Relaxed surfaces of SeTeSn2 (R3m)

Miller indices refer to the conventional cell with roughly a = 4.3 Å, c = 21.7 Å. A slab's termination, or an adsorbate's site, needn't be the most stable one. Unless it was free, the lattice is the bulk crystal's, which may come from another functional.

A (10-14) slab (5 Se, 10 Sn and 5 Te atoms), relaxed in r2SCAN+rVV10 with the first 4 atoms held:
20
Lattice="4.3518 0 0 0 8.7652 0 0 0 26.809" pbc="T T F"
Se 0 4.337 13.316
Te 0 8.692 13.335
Sn 2.176 2.081 13.361
Sn 2.176 6.275 13.493
Te 0 4.348 7.195
Sn 2.176 6.407 7.314
Se 0 0.001 7.367
Sn 2.176 1.838 7.392
Se 2.176 2.131 10.174
Sn 0 4.124 10.222
Sn 0 8.706 10.158
Te 2.176 6.503 10.305
Te 2.176 2.144 16.482
Sn 0 4.331 16.501
Se 2.176 6.555 16.602
Sn 0 8.523 16.567
Sn 2.176 6.402 19.394
Se 0 8.76 19.379
Sn 2.176 1.8 19.461
Te 0 4.333 19.519

A (11-20) slab (7 Se, 14 Sn and 7 Te atoms), relaxed in r2SCAN+rVV10:
28
Lattice="7.5375 0 0 2.5125 7.1818 0 0 0 27.3353" pbc="T T F"
Te 5.07 3.562 7.12
Sn 2.32 1.439 7.236
Sn 7.364 5.299 7.238
Se 2.604 7.16 7.33
Sn 6.242 1.63 9.146
Se 6.309 7.112 9.127
Te 1.288 3.516 9.208
Sn 3.769 5.359 9.17
Sn 2.409 1.517 11.546
Te 5.143 3.599 11.533
Sn 7.436 5.337 11.547
Se 0.172 0.043 11.556
Sn 6.316 1.618 13.668
Te 1.346 3.558 13.668
Sn 3.8 5.437 13.668
Se 6.368 7.15 13.668
Se 0.172 0.043 15.779
Sn 2.409 1.517 15.79
Te 5.143 3.599 15.802
Sn 7.436 5.337 15.788
Te 1.288 3.516 18.127
Sn 6.242 1.63 18.19
Sn 3.769 5.359 18.165
Se 6.309 7.112 18.209
Se 2.604 7.16 20.005
Sn 2.32 1.439 20.099
Sn 7.364 5.299 20.097
Te 5.07 3.562 20.215

A (21-34) slab (8 Se, 16 Sn and 8 Te atoms), relaxed in r2SCAN+rVV10 with the first 16 atoms held:
32
Lattice="7.6086 0 0 2.489 11.2414 0 0 0 23.9988" pbc="T T F"
Te 5.036 2.254 9.903
Se 2.507 7.868 9.894
Sn 8.762 10.695 9.914
Sn 3.495 5.122 9.973
Se 1.262 0.563 11.271
Sn 7.517 3.39 11.291
Te 6.28 6.19 11.28
Sn 4.739 9.059 11.35
Se 2.507 4.499 12.648
Sn 3.495 1.753 12.728
Sn 8.762 7.326 12.668
Te 7.525 10.126 12.657
Sn 7.517 0.02 14.046
Te 6.28 2.821 14.034
Se 3.751 8.435 14.026
Sn 4.739 5.689 14.105
Te 4.888 5.534 7.264
Sn 6.361 2.989 7.365
Sn 3.529 8.648 7.455
Se 10.043 11.16 7.461
Sn 7.274 6.704 8.503
Te 6.164 9.519 8.533
Sn 2.103 1.135 8.644
Se 1.065 3.824 8.627
Sn 1.43 4.099 15.289
Se 2.64 1.177 15.385
Te 7.641 6.78 15.431
Sn 6.373 9.837 15.431
Sn 2.498 8.039 16.487
Sn 4.767 2.449 16.574
Se 3.722 5.003 16.566
Te 8.902 10.722 16.752

A (10-17) slab (7 Se, 14 Sn and 7 Te atoms), relaxed in r2SCAN+rVV10 with the first 12 atoms held:
28
Lattice="4.3518 0 0 -2.1759 11.3537 0 0 0 30.3107" pbc="T T F"
Sn 0 9.208 11.908
Te 2.176 7.128 12.469
Sn 0 4.844 13.279
Se 2.176 2.931 13.635
Sn 0 0.773 14.292
Te 0 10.046 14.853
Sn 2.176 7.763 15.663
Se 0 5.85 16.019
Sn 2.176 3.692 16.676
Te 0 1.612 17.236
Sn 0 10.682 18.047
Se 2.176 8.769 18.403
Sn 0 3.366 7.303
Te 2.175 1.422 7.629
Sn 2.175 10.305 8.578
Se -0.001 8.501 8.959
Sn 2.176 6.414 9.594
Te -0.002 4.236 10.126
Sn 2.175 1.935 10.808
Se 2.174 11.323 11.111
Sn 0.005 6.483 19.185
Te 2.178 4.431 19.675
Sn 0 2.013 20.47
Se 2.175 0.207 20.696
Sn 2.179 9.266 21.255
Te 0.003 7.351 21.985
Sn 2.178 4.623 22.717
Se 0.002 2.921 23.032

A (11-20) slab (14 Se, 28 Sn and 14 Te atoms), relaxed in r2SCAN+rVV10:
56
Lattice="7.5375 0 0 -2.5125 14.3635 0 0 0 29.5112" pbc="T T F"
Te -0.195 10.502 7.124
Sn 2.765 12.712 7.356
Se 5.01 14.182 7.388
Sn 5.07 8.769 7.465
Te 1.204 3.489 9.233
Sn 1.182 8.913 9.235
Sn -1.13 12.564 9.158
Se 1.295 14.084 9.233
Sn 6.459 1.524 9.285
Se 6.146 7.14 9.416
Te 3.709 10.631 9.38
Sn 3.763 5.585 9.494
Sn 2.484 1.815 11.332
Sn 0.163 5.3 11.334
Te 4.904 3.654 11.43
Se 4.882 14.323 11.409
Se 2.512 6.959 11.514
Te 0.033 10.492 11.48
Sn 2.489 12.752 11.495
Sn 5.125 8.76 11.599
Se 1.147 14.223 13.607
Sn 6.28 1.629 13.678
Te 1.184 3.471 13.683
Sn 3.823 5.447 13.724
Sn 1.353 8.85 13.721
Te 3.733 10.656 13.672
Sn -1.21 12.698 13.666
Se 6.208 7.071 13.851
Se 4.952 14.253 15.661
Sn 2.609 1.668 15.79
Te 4.989 3.475 15.839
Sn 0.046 5.516 15.845
Sn 5.024 8.811 15.833
Te -0.072 10.653 15.828
Sn 2.566 12.628 15.787
Se 2.403 7.041 15.905
Sn 6.382 1.578 17.912
Te 1.289 3.31 18.031
Sn 3.745 5.57 18.016
Se 1.255 14.141 17.997
Se 6.138 7.141 18.102
Te 3.648 10.836 18.081
Sn 1.228 8.996 18.179
Sn -1.094 12.482 18.177
Sn 2.507 12.767 20.017
Te 4.965 3.449 20.131
Se 4.889 14.321 20.095
Sn 5.203 8.706 20.227
Sn 2.438 1.731 20.276
Se 2.551 6.902 20.278
Te -0.052 10.671 20.278
Sn 0.126 5.382 20.353
Sn 6.327 1.587 22.047
Se 6.266 7 22.123
Sn 4.022 5.53 22.155
Te 1.061 3.32 22.387
